Relaxed point defects in NaTl4In5Se10 (I4/m)

Each is one defect in a periodic cell, named by the atoms that it adds and removes. Nearby atoms may have rearranged, and its site needn't be the most stable one. Unless it was free, the lattice is the bulk crystal's, which may come from another functional.

Na in place of one In atom (In39Na9Se80Tl32, charge -2), relaxed in r2SCAN+rVV10:
160
Lattice="0 15.9716 0 15.9716 0 0 3.9929 3.9929 -17.1278" pbc="T T T"
Se 18.609 6.495 -17.098
Se 5.323 9.455 -17.112
Se 14.466 13.316 -17.116
Se 10.636 14.475 -17.121
Se 18.624 14.476 -17.118
Se 5.32 17.451 -17.122
Se 13.309 17.455 -17.109
Se 9.472 18.607 -17.118
Se 17.449 18.626 -17.115
In 7.955 3.978 -15.437
Na 11.969 3.99 -15.395
In 15.958 4.002 -15.43
Na 4.034 4.057 -15.37
Tl 7.872 7.862 -15.408
In 11.963 7.974 -15.431
Tl 16.049 8.077 -15.402
Na 3.936 11.904 -15.379
In 7.981 11.95 -15.444
Na 11.958 11.951 -15.388
In 15.986 11.972 -15.438
In 3.985 15.967 -15.423
Tl 7.97 15.954 -15.437
In 11.971 15.96 -15.425
Tl 15.983 15.973 -15.418
In 3.978 7.986 -15.331
Se 5.435 6.429 -13.89
Se 18.491 9.544 -13.896
Se 9.419 5.334 -13.742
Se 17.395 5.359 -13.727
Se 13.34 6.544 -13.733
Se 10.593 9.408 -13.734
Se 6.541 10.6 -13.74
Se 14.519 10.621 -13.74
Se 9.413 13.326 -13.737
Se 17.388 13.365 -13.723
Se 5.339 14.512 -13.734
Se 13.337 14.524 -13.726
Se 10.605 17.4 -13.729
Se 18.599 17.415 -13.729
Se 6.55 18.563 -13.723
Se 14.528 18.598 -13.724
In 7.972 3.989 -12.013
Tl 11.972 4.016 -11.966
In 15.966 3.994 -11.996
Tl 3.998 4.207 -11.978
Na 3.969 7.996 -11.999
Tl 7.754 7.977 -12.014
In 11.966 7.978 -12.015
Tl 16.17 7.977 -12.006
Tl 3.975 11.763 -11.992
Tl 11.971 11.941 -11.97
In 7.972 11.962 -12.009
In 15.965 11.969 -12.013
In 3.986 15.964 -12.009
Tl 7.954 15.959 -12.015
In 11.971 15.963 -12.008
Tl 15.98 15.964 -12.004
Se 9.356 2.583 -10.282
Se 17.335 2.575 -10.272
Se 6.597 5.389 -10.271
Se 14.568 5.383 -10.269
Se 10.551 6.605 -10.285
Se 13.385 9.35 -10.287
Se 9.369 10.571 -10.282
Se 17.343 10.568 -10.273
Se 6.606 13.385 -10.284
Se 14.584 13.375 -10.279
Se 2.583 14.575 -10.286
Se 10.568 14.582 -10.281
Se 13.373 17.346 -10.281
Se 5.386 17.356 -10.286
Se 2.476 6.495 -10.107
Se 5.492 9.462 -10.11
Tl 3.917 4.039 -8.579
In 7.975 3.988 -8.551
Tl 11.968 3.993 -8.559
Tl 16.026 7.913 -8.568
In 3.985 7.978 -8.635
Tl 7.918 8.043 -8.576
In 11.969 7.977 -8.57
Tl 4.048 11.912 -8.602
In 7.966 11.958 -8.559
Tl 11.972 11.958 -8.573
In 3.985 15.965 -8.57
Tl 7.971 15.966 -8.566
In 11.971 15.963 -8.559
Tl 15.976 15.972 -8.559
In 15.974 4 -8.543
In 15.966 11.969 -8.55
Se 6.578 2.596 -6.827
Se 14.551 2.597 -6.83
Se 17.347 5.344 -6.766
Se 9.39 5.355 -6.823
Se 5.36 6.568 -6.837
Se 13.334 6.563 -6.831
Se 2.603 9.385 -6.838
Se 10.597 9.401 -6.844
Se 6.593 10.614 -6.782
Se 14.552 10.601 -6.821
Se 9.392 13.358 -6.846
Se 17.36 13.359 -6.824
Se 5.38 14.567 -6.844
Se 13.356 14.558 -6.835
Se 2.598 17.355 -6.83
Se 10.594 17.371 -6.833
Tl 7.965 7.965 -5.196
Tl 15.956 7.982 -5.18
Tl 3.974 11.967 -5.16
Tl 7.979 15.97 -5.164
Tl 15.97 15.964 -5.15
Tl 3.992 3.989 -5.116
In 7.983 3.975 -5.106
Tl 11.972 3.996 -5.084
In 15.944 3.963 -5.068
In 3.98 7.977 -5.134
In 11.96 7.984 -5.12
In 7.997 11.996 -5.089
Tl 11.979 11.972 -5.117
In 15.958 11.98 -5.099
In 3.994 15.958 -5.118
In 11.975 15.963 -5.11
Se 5.441 1.351 -3.408
Se 13.405 1.353 -3.386
Se 1.339 2.526 -3.351
Se 9.348 2.541 -3.382
Se 6.613 5.417 -3.393
Se 14.587 5.416 -3.356
Se 2.544 6.618 -3.396
Se 10.504 6.625 -3.411
Se 5.422 9.344 -3.402
Se 13.396 9.362 -3.409
Se 1.348 10.53 -3.381
Se 9.353 10.543 -3.368
Se 6.627 13.431 -3.365
Se 14.597 13.42 -3.372
Se 2.561 14.575 -3.409
Se 10.535 14.593 -3.393
Tl 3.969 4.002 -1.668
In 7.973 3.984 -1.687
Na 15.977 7.945 -1.724
In 3.985 7.981 -1.701
Na 7.967 7.97 -1.744
In 11.938 8.001 -1.714
Tl 3.985 11.955 -1.722
In 7.981 11.977 -1.673
Tl 11.959 11.968 -1.69
In 15.963 11.97 -1.679
In 4.012 15.94 -1.711
Na 7.993 15.977 -1.725
In 11.969 15.957 -1.685
Na 15.955 15.984 -1.712
Tl 11.97 3.976 -1.647
In 15.955 3.979 -1.641
Se 2.517 1.293 -0.056
Se 13.431 6.672 -0.063
Se 10.473 1.316 -0.006
Se 6.656 2.479 -0.007
Se 9.29 5.486 -0.002
Se 5.479 6.65 -0.02
Se 2.498 9.307 0
